Relaxed surfaces of Ta5H3 (P1)

Miller indices refer to the conventional cell with roughly a = 3.5 Å, b = 5.6 Å, c = 5.6 Å, alpha = 84.5°, beta = 72.3°, gamma = 72.7°. A slab's termination, or an adsorbate's site, needn't be the most stable one. Unless it was free, the lattice is the bulk crystal's, which may come from another functional.

A (10-1) slab with N added as an adsorbate (24 H, 1 N and 40 Ta atoms), relaxed in RPBE with the first 33 atoms held:
65
Lattice="7.4773 0 0 -2.3983 11.0274 0 0 0 24.6614" pbc="T T F"
H -0.101 1.786 5.943
H 4.654 0.597 5.998
H 4.002 2.66 6.008
H 3.413 6.203 5.975
H -1.29 7.288 5.953
Ta 0.895 3.29 6.904
Ta -0.282 8.809 6.912
Ta 3.002 1.099 6.994
Ta 5.712 2.154 6.975
Ta 3.721 4.415 6.958
Ta -0.957 5.488 7.002
Ta 1.782 6.609 7.039
Ta 4.514 7.658 6.996
Ta 2.538 9.895 6.994
Ta -2.137 11.007 7.002
H 1.493 3.129 8.684
H 0.289 8.646 8.693
Ta 6.059 3.863 9.226
Ta 4.864 9.381 9.225
Ta 5.301 0.475 9.301
Ta 0.518 1.583 9.296
Ta 3.328 2.79 9.256
Ta 1.334 4.948 9.27
Ta 4.102 5.988 9.301
Ta -0.681 7.097 9.296
Ta 2.129 8.303 9.256
Ta 0.134 10.462 9.27
H 2.329 1.253 9.902
H 5.09 2.327 9.866
H 1.129 6.767 9.902
H 3.891 7.84 9.866
H 6.58 3.666 11.081
H 5.381 9.18 11.081
Ta 2.881 1.027 11.742
Ta 0.904 3.335 11.699
Ta 3.653 4.438 11.709
Ta -1.096 5.468 11.739
Ta 1.682 6.525 11.735
Ta -0.293 8.857 11.728
Ta 2.445 9.961 11.666
Ta -2.278 10.995 11.739
Ta 5.57 2.148 11.751
Ta 4.369 7.653 11.752
H -0.063 1.791 12.334
H 2.686 2.876 12.294
H -1.271 7.302 12.299
H 1.521 8.37 12.32
H 3.032 9.704 13.55
Ta 5.917 3.803 14.041
Ta 0.008 10.468 14.023
Ta 5.188 0.51 14.069
Ta 0.526 1.612 14.11
Ta 3.273 2.702 14.08
Ta 1.181 4.967 14.124
Ta 4.027 6.019 14.063
Ta -0.8 7.123 14.141
Ta 4.841 9.346 14.092
Ta 1.973 8.102 14.17
H 0.154 3.418 15.022
H 4.943 2.229 15.081
H 4.268 4.29 15.062
H 3.738 7.85 15.058
H -0.984 8.997 15.075
H 1.674 10.088 15.06
N 0.947 6.673 15.176

A (10-1) slab with N added as an adsorbate (24 H, 1 N and 40 Ta atoms), relaxed in RPBE with the first 33 atoms held:
65
Lattice="7.4773 0 0 -2.3983 11.0274 0 0 0 24.6614" pbc="T T F"
H 4.93 2.321 7.065
H 0.236 3.405 7.14
H 3.744 7.855 7.068
H -0.944 8.919 7.121
H 1.722 10.036 7.105
Ta 0.527 1.554 8.045
Ta 5.2 0.549 8.069
Ta 3.246 2.615 8.111
Ta 6.035 3.817 8.107
Ta 1.251 4.919 8.121
Ta 4.008 6.108 8.092
Ta -0.652 7.067 8.052
Ta 2.067 8.173 8.09
Ta 4.887 9.335 8.106
Ta 0.046 10.419 8.124
H 4.194 4.253 8.509
H 3.079 9.754 8.626
H -0.088 1.796 9.819
H -1.288 7.31 9.819
H 2.673 2.869 9.855
H 1.474 8.383 9.855
Ta 2.884 1.017 10.42
Ta 5.578 2.126 10.425
Ta 1.685 6.531 10.42
Ta 4.379 7.64 10.425
Ta 0.911 3.332 10.465
Ta 3.634 4.43 10.509
Ta -1.083 5.491 10.451
Ta -0.288 8.846 10.465
Ta 2.435 9.944 10.509
Ta -2.283 11.005 10.451
H 6.58 3.666 11.081
H 5.381 9.18 11.081
H 2.277 1.265 12.233
H 1.08 6.769 12.239
H 5.058 2.323 12.277
H 3.872 7.824 12.278
Ta 5.274 0.481 12.896
Ta 0.487 1.569 12.897
Ta 3.311 2.765 12.929
Ta 1.322 4.957 12.873
Ta 4.076 5.991 12.92
Ta -0.706 7.102 12.903
Ta 2.119 8.287 12.879
Ta 4.844 9.385 12.942
Ta 0.129 10.476 12.895
Ta 6.036 3.868 12.955
H 1.463 3.144 13.522
H 0.293 8.646 13.492
Ta 0.236 0.018 15.179
Ta 2.998 1.05 15.191
Ta 5.685 2.123 15.228
Ta -1.041 5.552 15.183
Ta 4.523 7.68 15.156
Ta 2.526 9.829 15.205
Ta 0.972 3.379 15.346
Ta 3.863 4.354 15.286
Ta 1.804 6.536 15.259
Ta -0.318 8.864 15.267
H 4.672 0.542 16.19
H -0.078 1.861 16.22
H 4.02 2.575 16.227
N 2.079 4.799 16.245
H -1.302 7.323 16.242
H 2.849 8.085 16.208

A (10-1) slab (24 H and 40 Ta atoms), relaxed in RPBE with the first 33 atoms held:
64
Lattice="7.4773 0 0 -2.3983 11.0274 0 0 0 24.6614" pbc="T T F"
H 4.93 2.321 7.065
H 0.236 3.405 7.14
H 3.744 7.855 7.068
H -0.944 8.919 7.121
H 1.722 10.036 7.105
Ta 0.527 1.554 8.045
Ta 5.2 0.549 8.069
Ta 3.246 2.615 8.111
Ta 6.035 3.817 8.107
Ta 1.251 4.919 8.121
Ta 4.008 6.108 8.092
Ta -0.652 7.067 8.052
Ta 2.067 8.173 8.09
Ta 4.887 9.335 8.106
Ta 0.046 10.419 8.124
H 4.194 4.253 8.509
H 3.079 9.754 8.626
H -0.088 1.796 9.819
H -1.288 7.31 9.819
H 2.673 2.869 9.855
H 1.474 8.383 9.855
Ta 2.884 1.017 10.42
Ta 5.578 2.126 10.425
Ta 1.685 6.531 10.42
Ta 4.379 7.64 10.425
Ta 0.911 3.332 10.465
Ta 3.634 4.43 10.509
Ta -1.083 5.491 10.451
Ta -0.288 8.846 10.465
Ta 2.435 9.944 10.509
Ta -2.283 11.005 10.451
H 6.58 3.666 11.081
H 5.381 9.18 11.081
H 2.254 1.261 12.224
H 1.062 6.771 12.221
H 5.049 2.318 12.271
H 3.859 7.836 12.273
Ta 5.266 0.483 12.909
Ta 0.474 1.589 12.917
Ta 3.3 2.769 12.903
Ta 6.026 3.865 12.938
Ta 1.314 4.966 12.905
Ta 4.06 5.997 12.898
Ta -0.718 7.096 12.905
Ta 2.106 8.275 12.897
Ta 4.836 9.383 12.943
Ta 0.12 10.484 12.906
H 1.465 3.137 13.488
H 0.27 8.653 13.476
Ta 2.961 1.081 15.186
Ta 5.669 2.15 15.206
Ta 3.661 4.387 15.174
Ta -1.032 5.504 15.17
Ta 1.763 6.593 15.184
Ta 4.478 7.674 15.156
Ta 2.497 9.872 15.209
Ta -2.185 11.02 15.185
Ta 0.853 3.325 15.262
Ta -0.34 8.826 15.255
H 4.61 0.58 16.193
H -0.137 1.804 16.238
H 3.95 2.645 16.16
H -1.334 7.312 16.222
H 2.798 8.076 16.194

A (10-1) slab with N added as an adsorbate (24 H, 1 N and 40 Ta atoms), relaxed in RPBE with the first 33 atoms held:
65
Lattice="7.4773 0 0 -2.3983 11.0274 0 0 0 24.6614" pbc="T T F"
H 4.93 2.321 7.065
H 0.236 3.405 7.14
H 3.744 7.855 7.068
H -0.944 8.919 7.121
H 1.722 10.036 7.105
Ta 0.527 1.554 8.045
Ta 5.2 0.549 8.069
Ta 3.246 2.615 8.111
Ta 6.035 3.817 8.107
Ta 1.251 4.919 8.121
Ta 4.008 6.108 8.092
Ta -0.652 7.067 8.052
Ta 2.067 8.173 8.09
Ta 4.887 9.335 8.106
Ta 0.046 10.419 8.124
H 4.194 4.253 8.509
H 3.079 9.754 8.626
H -0.088 1.796 9.819
H -1.288 7.31 9.819
H 2.673 2.869 9.855
H 1.474 8.383 9.855
Ta 2.884 1.017 10.42
Ta 5.578 2.126 10.425
Ta 1.685 6.531 10.42
Ta 4.379 7.64 10.425
Ta 0.911 3.332 10.465
Ta 3.634 4.43 10.509
Ta -1.083 5.491 10.451
Ta -0.288 8.846 10.465
Ta 2.435 9.944 10.509
Ta -2.283 11.005 10.451
H 6.58 3.666 11.081
H 5.381 9.18 11.081
H 2.257 1.269 12.225
H 1.076 6.764 12.24
H 5.037 2.317 12.27
H 3.883 7.814 12.281
Ta 5.257 0.477 12.905
Ta 0.455 1.556 12.863
Ta 3.29 2.763 12.925
Ta 6.025 3.862 12.943
Ta 4.083 5.985 12.941
Ta -0.719 7.106 12.92
Ta 2.128 8.301 12.861
Ta 4.841 9.382 12.929
Ta 0.111 10.478 12.878
Ta 1.328 4.974 12.955
H 1.431 3.106 13.441
H 0.304 8.656 13.427
Ta 2.949 1.027 15.167
Ta 5.608 2.173 15.229
Ta 3.562 4.452 15.24
Ta -0.912 5.411 15.17
Ta 1.817 6.892 15.215
Ta 4.556 7.716 15.244
Ta -0.29 8.855 15.217
Ta 2.455 9.925 15.201
Ta -2.217 10.956 15.205
Ta 0.865 2.934 15.27
N 1.309 4.917 15.336
H 5.273 4.049 16.107
H 4.58 0.707 16.248
H 3.447 6.337 16.242
H -0.266 1.661 16.335
H -1.943 9.196 16.312

A (10-1) slab (24 H and 40 Ta atoms), relaxed in r2SCAN with the first 33 atoms held:
64
Lattice="7.4084 0 0 -2.3888 10.9164 0 0 0 24.5696" pbc="T T F"
H 4.894 2.306 7.054
H 0.237 3.37 7.132
H 3.712 7.782 7.059
H -0.94 8.825 7.111
H 1.698 9.93 7.092
Ta 5.15 0.545 8.044
Ta 0.521 1.541 8.021
Ta -0.655 6.996 8.028
Ta 3.215 2.595 8.089
Ta 5.974 3.78 8.082
Ta 1.236 4.87 8.097
Ta 3.965 6.043 8.064
Ta 2.041 8.094 8.067
Ta 4.829 9.242 8.082
Ta 0.033 10.312 8.101
H 4.154 4.212 8.489
H 3.041 9.659 8.6
H -0.088 1.778 9.781
H 2.646 2.842 9.816
H -1.283 7.236 9.781
H 1.452 8.3 9.816
Ta 2.862 1.01 10.379
Ta 5.53 2.107 10.383
Ta 0.902 3.297 10.423
Ta -1.076 5.436 10.409
Ta 1.667 6.469 10.379
Ta 4.336 7.565 10.383
Ta -0.293 8.755 10.423
Ta -2.27 10.894 10.409
Ta 3.599 4.384 10.465
Ta 2.405 9.843 10.465
H 6.522 3.629 11.035
H 5.327 9.088 11.035
H 2.248 1.253 12.163
H 5.011 2.29 12.211
H 1.048 6.708 12.164
H 3.826 7.752 12.213
Ta 5.232 0.476 12.848
Ta 0.486 1.575 12.845
Ta 3.281 2.739 12.834
Ta 1.306 4.922 12.843
Ta 4.034 5.933 12.829
Ta -0.718 7.031 12.835
Ta 2.089 8.194 12.826
Ta 0.115 10.38 12.834
Ta 5.978 3.819 12.873
Ta 4.79 9.285 12.872
H 1.466 3.111 13.417
H 0.266 8.569 13.399
Ta 1.739 6.552 15.05
Ta 2.956 1.091 15.098
Ta 5.635 2.135 15.125
Ta 3.656 4.369 15.131
Ta -0.981 5.426 15.087
Ta 4.442 7.586 15.097
Ta 2.476 9.787 15.095
Ta -2.155 10.889 15.088
Ta 0.866 3.263 15.183
Ta -0.309 8.728 15.169
H 4.605 0.589 16.082
H -0.106 1.759 16.131
H 3.928 2.632 16.071
H 3.364 6.14 16.103
H -1.291 7.207 16.116

A (10-1) slab (24 H and 40 Ta atoms), relaxed in r2SCAN with the first 33 atoms held:
64
Lattice="7.4084 0 0 -2.3888 10.9164 0 0 0 24.5696" pbc="T T F"
H 4.629 0.597 6.006
H -0.087 1.76 5.954
H 3.96 2.634 6.012
H 3.389 6.143 5.981
H -1.27 7.207 5.964
Ta 0.887 3.261 6.895
Ta 3.689 4.373 6.95
Ta -0.284 8.726 6.901
Ta 2.978 1.09 6.986
Ta 5.661 2.132 6.967
Ta -0.948 5.431 6.997
Ta 1.764 6.546 7.032
Ta 4.469 7.582 6.988
Ta 2.51 9.797 6.985
Ta -2.125 10.895 6.996
H 1.483 3.098 8.657
H 0.283 8.56 8.665
Ta 3.299 2.76 9.229
Ta 6.003 3.824 9.203
Ta 1.321 4.899 9.243
Ta 2.105 8.219 9.229
Ta 4.813 9.286 9.202
Ta 0.127 10.358 9.243
Ta 5.259 0.473 9.273
Ta 0.519 1.57 9.269
Ta 4.065 5.932 9.273
Ta -0.675 7.029 9.269
H 5.043 2.305 9.837
H 3.849 7.764 9.837
H 2.309 1.241 9.872
H 1.114 6.7 9.872
H 6.522 3.629 11.035
H 5.327 9.088 11.035
Ta 3.619 4.399 11.637
Ta 2.428 9.859 11.623
Ta 2.856 0.998 11.688
Ta 5.533 2.125 11.7
Ta 0.897 3.299 11.66
Ta -1.066 5.421 11.676
Ta 1.673 6.461 11.69
Ta 4.343 7.58 11.703
Ta -0.296 8.752 11.658
Ta -2.262 10.883 11.681
H 2.681 2.831 12.171
H 1.493 8.292 12.198
H -0.052 1.765 12.289
H -1.241 7.216 12.285
H 3.05 9.672 13.487
H 4.157 4.223 13.616
Ta 5.155 0.557 14.03
Ta 3.205 2.602 13.95
Ta 5.978 3.781 14
Ta 1.241 4.873 13.978
Ta 3.969 6.058 14.013
Ta -0.648 7 14.048
Ta 2.04 8.103 13.986
Ta 4.835 9.243 13.998
Ta 0.036 10.314 13.972
Ta 0.523 1.546 14.057
H 0.244 3.375 14.945
H 4.867 2.316 15.011
H 3.7 7.796 15.013
H -0.932 8.827 14.965
H 1.699 9.931 14.977

A (10-1) slab with H added as an adsorbate (25 H and 40 Ta atoms), relaxed in r2SCAN with the first 33 atoms held:
65
Lattice="7.4084 0 0 -2.3888 10.9164 0 0 0 24.5696" pbc="T T F"
H 4.629 0.597 6.006
H -0.087 1.76 5.954
H 3.96 2.634 6.012
H 3.389 6.143 5.981
H -1.27 7.207 5.964
Ta 0.887 3.261 6.895
Ta 3.689 4.373 6.95
Ta -0.284 8.726 6.901
Ta 2.978 1.09 6.986
Ta 5.661 2.132 6.967
Ta -0.948 5.431 6.997
Ta 1.764 6.546 7.032
Ta 4.469 7.582 6.988
Ta 2.51 9.797 6.985
Ta -2.125 10.895 6.996
H 1.483 3.098 8.657
H 0.283 8.56 8.665
Ta 3.299 2.76 9.229
Ta 6.003 3.824 9.203
Ta 1.321 4.899 9.243
Ta 2.105 8.219 9.229
Ta 4.813 9.286 9.202
Ta 0.127 10.358 9.243
Ta 5.259 0.473 9.273
Ta 0.519 1.57 9.269
Ta 4.065 5.932 9.273
Ta -0.675 7.029 9.269
H 5.043 2.305 9.837
H 3.849 7.764 9.837
H 2.309 1.241 9.872
H 1.114 6.7 9.872
H 6.522 3.629 11.035
H 5.327 9.088 11.035
Ta 3.626 4.394 11.649
Ta 2.429 9.857 11.62
Ta 2.86 1.01 11.697
Ta 5.522 2.128 11.707
Ta 0.901 3.297 11.659
Ta -1.08 5.414 11.687
Ta 1.674 6.461 11.693
Ta 4.347 7.577 11.687
Ta -0.294 8.751 11.666
Ta -2.257 10.884 11.68
H 2.679 2.837 12.22
H 1.498 8.289 12.206
H -0.06 1.77 12.277
H -1.244 7.215 12.286
H 3.062 9.637 13.48
Ta 5.156 0.525 14.017
Ta 0.536 1.574 14.041
Ta 3.246 2.689 14
Ta 5.894 3.774 13.996
Ta 1.205 4.855 13.964
Ta 3.974 5.983 13.983
Ta -0.651 7.012 14.049
Ta 2.047 8.078 13.991
Ta 4.849 9.232 14.014
Ta 0.06 10.324 13.962
H 0.187 3.389 14.944
H 4.209 4.257 14.943
H 6.834 0.102 14.987
H 4.886 2.219 14.998
H 3.717 7.765 15.004
H -0.92 8.831 14.978
H 1.705 9.942 14.974

A (10-1) slab with H added as an adsorbate (25 H and 40 Ta atoms), relaxed in r2SCAN with the first 33 atoms held:
65
Lattice="7.4084 0 0 -2.3888 10.9164 0 0 0 24.5696" pbc="T T F"
H 4.894 2.306 7.054
H 0.237 3.37 7.132
H 3.712 7.782 7.059
H -0.94 8.825 7.111
H 1.698 9.93 7.092
Ta 5.15 0.545 8.044
Ta 0.521 1.541 8.021
Ta -0.655 6.996 8.028
Ta 3.215 2.595 8.089
Ta 5.974 3.78 8.082
Ta 1.236 4.87 8.097
Ta 3.965 6.043 8.064
Ta 2.041 8.094 8.067
Ta 4.829 9.242 8.082
Ta 0.033 10.312 8.101
H 4.154 4.212 8.489
H 3.041 9.659 8.6
H -0.088 1.778 9.781
H 2.646 2.842 9.816
H -1.283 7.236 9.781
H 1.452 8.3 9.816
Ta 2.862 1.01 10.379
Ta 5.53 2.107 10.383
Ta 0.902 3.297 10.423
Ta -1.076 5.436 10.409
Ta 1.667 6.469 10.379
Ta 4.336 7.565 10.383
Ta -0.293 8.755 10.423
Ta -2.27 10.894 10.409
Ta 3.599 4.384 10.465
Ta 2.405 9.843 10.465
H 6.522 3.629 11.035
H 5.327 9.088 11.035
H 2.256 1.256 12.171
H 5.026 2.288 12.219
H 1.05 6.717 12.166
H 3.826 7.745 12.214
Ta 5.234 0.47 12.848
Ta 0.482 1.565 12.842
Ta 3.298 2.742 12.843
Ta 1.301 4.927 12.84
Ta 4.035 5.928 12.837
Ta -0.719 7.032 12.833
Ta 2.092 8.196 12.836
Ta 0.114 10.378 12.833
Ta 5.985 3.827 12.87
Ta 4.786 9.281 12.869
H 1.469 3.113 13.361
H 0.269 8.568 13.394
Ta 2.957 1.086 15.088
Ta 5.69 2.158 15.12
Ta 3.659 4.348 15.146
Ta -0.995 5.404 15.116
Ta 1.72 6.55 15.056
Ta 4.418 7.588 15.105
Ta 2.48 9.822 15.112
Ta -2.16 10.873 15.097
Ta 0.952 3.225 15.15
Ta -0.303 8.696 15.166
H 4.598 0.694 16.111
H -0.082 1.756 16.137
H 2.622 2.865 16.135
H 5.328 3.95 16.13
H 3.341 6.132 16.106
H -1.322 7.203 16.126

A (10-1) slab (24 H and 40 Ta atoms), relaxed in r2SCAN with the first 33 atoms held:
64
Lattice="7.4084 0 0 -2.3888 10.9164 0 0 0 24.5696" pbc="T T F"
H 4.629 0.597 6.006
H -0.087 1.76 5.954
H 3.96 2.634 6.012
H 3.389 6.143 5.981
H -1.27 7.207 5.964
Ta 0.887 3.261 6.895
Ta 3.689 4.373 6.95
Ta -0.284 8.726 6.901
Ta 2.978 1.09 6.986
Ta 5.661 2.132 6.967
Ta -0.948 5.431 6.997
Ta 1.764 6.546 7.032
Ta 4.469 7.582 6.988
Ta 2.51 9.797 6.985
Ta -2.125 10.895 6.996
H 1.483 3.098 8.657
H 0.283 8.56 8.665
Ta 3.299 2.76 9.229
Ta 6.003 3.824 9.203
Ta 1.321 4.899 9.243
Ta 2.105 8.219 9.229
Ta 4.813 9.286 9.202
Ta 0.127 10.358 9.243
Ta 5.259 0.473 9.273
Ta 0.519 1.57 9.269
Ta 4.065 5.932 9.273
Ta -0.675 7.029 9.269
H 5.043 2.305 9.837
H 3.849 7.764 9.837
H 2.309 1.241 9.872
H 1.114 6.7 9.872
H 6.522 3.629 11.035
H 5.327 9.088 11.035
Ta 2.43 9.857 11.621
Ta 2.864 1.007 11.693
Ta 5.528 2.127 11.703
Ta 0.9 3.296 11.664
Ta 3.626 4.39 11.651
Ta -1.079 5.414 11.688
Ta 1.675 6.461 11.69
Ta 4.345 7.575 11.688
Ta -0.292 8.751 11.663
Ta -2.256 10.883 11.687
H 2.678 2.833 12.218
H 1.498 8.292 12.205
H -0.058 1.769 12.292
H -1.242 7.214 12.281
H 3.056 9.64 13.483
Ta 5.154 0.528 14.014
Ta 0.539 1.566 14.05
Ta 3.248 2.695 13.995
Ta 5.908 3.764 13.992
Ta 1.212 4.872 13.96
Ta 3.972 5.97 13.984
Ta -0.656 7.01 14.047
Ta 2.048 8.078 13.989
Ta 4.84 9.22 13.995
Ta 0.038 10.321 13.962
H 0.217 3.393 14.932
H 4.23 4.249 14.942
H 4.903 2.225 15.003
H 3.719 7.747 14.989
H -0.92 8.829 14.968
H 1.701 9.93 14.969

A (10-1) slab (24 H and 40 Ta atoms), relaxed in r2SCAN with the first 33 atoms held:
64
Lattice="7.4084 0 0 -2.3888 10.9164 0 0 0 24.5696" pbc="T T F"
H 4.894 2.306 7.054
H 0.237 3.37 7.132
H 3.712 7.782 7.059
H -0.94 8.825 7.111
H 1.698 9.93 7.092
Ta 5.15 0.545 8.044
Ta 0.521 1.541 8.021
Ta -0.655 6.996 8.028
Ta 3.215 2.595 8.089
Ta 5.974 3.78 8.082
Ta 1.236 4.87 8.097
Ta 3.965 6.043 8.064
Ta 2.041 8.094 8.067
Ta 4.829 9.242 8.082
Ta 0.033 10.312 8.101
H 4.154 4.212 8.489
H 3.041 9.659 8.6
H -0.088 1.778 9.781
H 2.646 2.842 9.816
H -1.283 7.236 9.781
H 1.452 8.3 9.816
Ta 2.862 1.01 10.379
Ta 5.53 2.107 10.383
Ta 0.902 3.297 10.423
Ta -1.076 5.436 10.409
Ta 1.667 6.469 10.379
Ta 4.336 7.565 10.383
Ta -0.293 8.755 10.423
Ta -2.27 10.894 10.409
Ta 3.599 4.384 10.465
Ta 2.405 9.843 10.465
H 6.522 3.629 11.035
H 5.327 9.088 11.035
H 2.248 1.257 12.169
H 5.013 2.289 12.214
H 1.051 6.718 12.167
H 3.822 7.745 12.214
Ta 5.231 0.472 12.848
Ta 0.476 1.569 12.845
Ta 3.285 2.745 12.842
Ta 1.3 4.928 12.843
Ta 4.032 5.928 12.846
Ta -0.719 7.032 12.833
Ta 2.089 8.2 12.84
Ta 0.107 10.381 12.839
Ta 5.986 3.822 12.867
Ta 4.784 9.282 12.867
H 1.458 3.115 13.384
H 0.264 8.568 13.399
Ta 2.936 1.079 15.057
Ta 5.648 2.169 15.133
Ta 3.646 4.378 15.13
Ta -0.982 5.396 15.111
Ta 1.73 6.549 15.06
Ta 4.426 7.603 15.106
Ta 2.461 9.831 15.124
Ta -2.168 10.869 15.09
Ta 0.952 3.234 15.173
Ta -0.305 8.684 15.173
H 4.572 0.701 16.12
H -0.095 1.74 16.129
H 5.331 3.956 16.127
H 3.362 6.151 16.106
H -1.325 7.193 16.126

A (10-1) slab with OH added as an adsorbate (25 H, 1 O and 40 Ta atoms), relaxed in r2SCAN with the first 33 atoms held:
66
Lattice="7.4084 0 0 -2.3888 10.9164 0 0 0 24.5696" pbc="T T F"
H 4.629 0.597 6.006
H -0.087 1.76 5.954
H 3.96 2.634 6.012
H 3.389 6.143 5.981
H -1.27 7.207 5.964
Ta 0.887 3.261 6.895
Ta 3.689 4.373 6.95
Ta -0.284 8.726 6.901
Ta 2.978 1.09 6.986
Ta 5.661 2.132 6.967
Ta -0.948 5.431 6.997
Ta 1.764 6.546 7.032
Ta 4.469 7.582 6.988
Ta 2.51 9.797 6.985
Ta -2.125 10.895 6.996
H 1.483 3.098 8.657
H 0.283 8.56 8.665
Ta 3.299 2.76 9.229
Ta 6.003 3.824 9.203
Ta 1.321 4.899 9.243
Ta 2.105 8.219 9.229
Ta 4.813 9.286 9.202
Ta 0.127 10.358 9.243
Ta 5.259 0.473 9.273
Ta 0.519 1.57 9.269
Ta 4.065 5.932 9.273
Ta -0.675 7.029 9.269
H 5.043 2.305 9.837
H 3.849 7.764 9.837
H 2.309 1.241 9.872
H 1.114 6.7 9.872
H 6.522 3.629 11.035
H 5.327 9.088 11.035
Ta 0.914 3.306 11.647
Ta 3.625 4.395 11.644
Ta 2.436 9.844 11.646
Ta 2.867 0.996 11.704
Ta 5.515 2.131 11.691
Ta -1.08 5.418 11.677
Ta 1.678 6.473 11.689
Ta 4.323 7.585 11.699
Ta -0.293 8.761 11.663
Ta -2.27 10.868 11.682
H -0.056 1.773 12.215
H 2.687 2.831 12.223
H -1.271 7.236 12.25
H 1.485 8.299 12.237
Ta 5.199 0.465 13.974
Ta 0.403 1.621 14.009
Ta 3.209 2.675 14.011
Ta 5.912 3.771 13.965
Ta 1.242 4.887 13.96
Ta 3.995 5.905 13.994
Ta -0.664 7.083 14.011
Ta 2.083 8.116 14.016
Ta 4.718 9.242 14.001
Ta 0.021 10.353 14.012
H 0.235 3.455 14.909
H 6.123 1.933 14.998
H 4.288 4.147 15.005
H 0.982 6.675 15.009
H 3.75 7.645 14.958
H -1.005 8.857 14.97
H 3.04 9.682 14.997
O 3.505 0.9 15.339
H 3.535 0.873 16.301

A (10-1) slab with OH added as an adsorbate (25 H, 1 O and 40 Ta atoms), relaxed in r2SCAN with the first 33 atoms held:
66
Lattice="7.4084 0 0 -2.3888 10.9164 0 0 0 24.5696" pbc="T T F"
H 4.894 2.306 7.054
H 0.237 3.37 7.132
H 3.712 7.782 7.059
H -0.94 8.825 7.111
H 1.698 9.93 7.092
Ta 5.15 0.545 8.044
Ta 0.521 1.541 8.021
Ta -0.655 6.996 8.028
Ta 3.215 2.595 8.089
Ta 5.974 3.78 8.082
Ta 1.236 4.87 8.097
Ta 3.965 6.043 8.064
Ta 2.041 8.094 8.067
Ta 4.829 9.242 8.082
Ta 0.033 10.312 8.101
H 4.154 4.212 8.489
H 3.041 9.659 8.6
H -0.088 1.778 9.781
H 2.646 2.842 9.816
H -1.283 7.236 9.781
H 1.452 8.3 9.816
Ta 2.862 1.01 10.379
Ta 5.53 2.107 10.383
Ta 0.902 3.297 10.423
Ta -1.076 5.436 10.409
Ta 1.667 6.469 10.379
Ta 4.336 7.565 10.383
Ta -0.293 8.755 10.423
Ta -2.27 10.894 10.409
Ta 3.599 4.384 10.465
Ta 2.405 9.843 10.465
H 6.522 3.629 11.035
H 5.327 9.088 11.035
H 2.247 1.254 12.161
H 5.027 2.276 12.217
H 1.035 6.722 12.162
H 3.812 7.755 12.214
Ta 0.482 1.57 12.841
Ta 3.292 2.737 12.831
Ta 1.303 4.93 12.834
Ta 4.026 5.936 12.841
Ta -0.732 7.031 12.826
Ta 2.08 8.196 12.839
Ta 0.109 10.372 12.824
Ta 5.221 0.46 12.859
Ta 5.966 3.835 12.865
Ta 4.791 9.281 12.871
H 1.472 3.114 13.325
H 0.257 8.565 13.425
Ta 2.834 1.091 15.104
Ta 5.613 2.169 15.136
Ta 0.887 3.271 15.096
Ta 3.609 4.333 15.147
Ta -1.008 5.422 15.133
Ta 1.74 6.549 15.06
Ta 4.449 7.578 15.105
Ta 2.486 9.79 15.134
Ta -2.151 10.872 15.08
Ta -0.292 8.734 15.206
H 3.944 2.539 16.142
H 3.372 6.137 16.095
H 0.799 10.216 16.12
H -0.743 3.628 16.167
H -1.293 7.219 16.159
O 5.955 0.356 16.402
H 5.992 0.321 17.363

A (10-1) slab (24 H and 40 Ta atoms), relaxed in r2SCAN with the first 33 atoms held:
64
Lattice="7.4084 0 0 -2.3888 10.9164 0 0 0 24.5696" pbc="T T F"
H 4.894 2.306 7.054
H 0.237 3.37 7.132
H 3.712 7.782 7.059
H -0.94 8.825 7.111
H 1.698 9.93 7.092
Ta 5.15 0.545 8.044
Ta 0.521 1.541 8.021
Ta -0.655 6.996 8.028
Ta 3.215 2.595 8.089
Ta 5.974 3.78 8.082
Ta 1.236 4.87 8.097
Ta 3.965 6.043 8.064
Ta 2.041 8.094 8.067
Ta 4.829 9.242 8.082
Ta 0.033 10.312 8.101
H 4.154 4.212 8.489
H 3.041 9.659 8.6
H -0.088 1.778 9.781
H 2.646 2.842 9.816
H -1.283 7.236 9.781
H 1.452 8.3 9.816
Ta 2.862 1.01 10.379
Ta 5.53 2.107 10.383
Ta 0.902 3.297 10.423
Ta -1.076 5.436 10.409
Ta 1.667 6.469 10.379
Ta 4.336 7.565 10.383
Ta -0.293 8.755 10.423
Ta -2.27 10.894 10.409
Ta 3.599 4.384 10.465
Ta 2.405 9.843 10.465
H 6.522 3.629 11.035
H 5.327 9.088 11.035
H 2.249 1.257 12.164
H 5.027 2.287 12.213
H 1.034 6.718 12.165
H 3.819 7.75 12.217
Ta 5.227 0.467 12.847
Ta 0.483 1.572 12.842
Ta 3.295 2.735 12.834
Ta 1.304 4.926 12.835
Ta 4.028 5.932 12.843
Ta -0.732 7.039 12.828
Ta 2.083 8.197 12.838
Ta 0.103 10.378 12.82
Ta 5.975 3.833 12.874
Ta 4.785 9.289 12.868
H 1.479 3.108 13.344
H 0.256 8.571 13.414
Ta 2.919 1.066 15.123
Ta 5.635 2.176 15.113
Ta 0.887 3.272 15.111
Ta 3.621 4.335 15.145
Ta -0.992 5.45 15.129
Ta 1.734 6.536 15.062
Ta 4.434 7.58 15.104
Ta 2.481 9.781 15.077
Ta -2.231 10.91 15.061
Ta -0.306 8.734 15.192
H 3.954 2.535 16.122
H -0.767 3.647 16.14
H 3.365 6.126 16.094
H 0.798 10.206 16.103
H -1.322 7.244 16.159

A (112) slab (12 H and 20 Ta atoms), relaxed in r2SCAN with the first 16 atoms held:
32
Lattice="5.6135 0 0 1.6649 7.2432 0 0 0 23.9674" pbc="T T F"
H 1.325 2.658 7.108
H 6.522 5.62 7.083
H 3.464 7.052 7.138
Ta 2.561 1.367 8.118
Ta 5.069 2.704 8.074
Ta 2.15 4.164 8.092
Ta 4.673 5.75 8.095
Ta 1.66 7.121 8.097
H 5.899 4.362 8.558
H 0.25 0.445 9.844
H 2.364 4.833 9.829
Ta 4.028 0.588 10.408
Ta 1.116 2.068 10.403
Ta 3.628 3.52 10.427
Ta 6.157 4.976 10.434
Ta 3.232 6.421 10.459
H 4.895 2.182 11.073
H 1.288 2.656 12.203
H 6.472 5.532 12.214
Ta 2.543 1.334 12.836
Ta 4.632 5.625 12.826
Ta 5.096 2.783 12.89
Ta 2.142 4.232 12.866
Ta 1.723 7.129 12.85
H 3.839 0.041 13.362
Ta 4.046 0.573 15.137
Ta 1.034 2.025 15.112
Ta 3.633 3.51 15.127
Ta 6.169 4.888 15.064
Ta 3.141 6.39 15.096
H 0.258 0.474 16.105
H 5.448 3.37 16.115
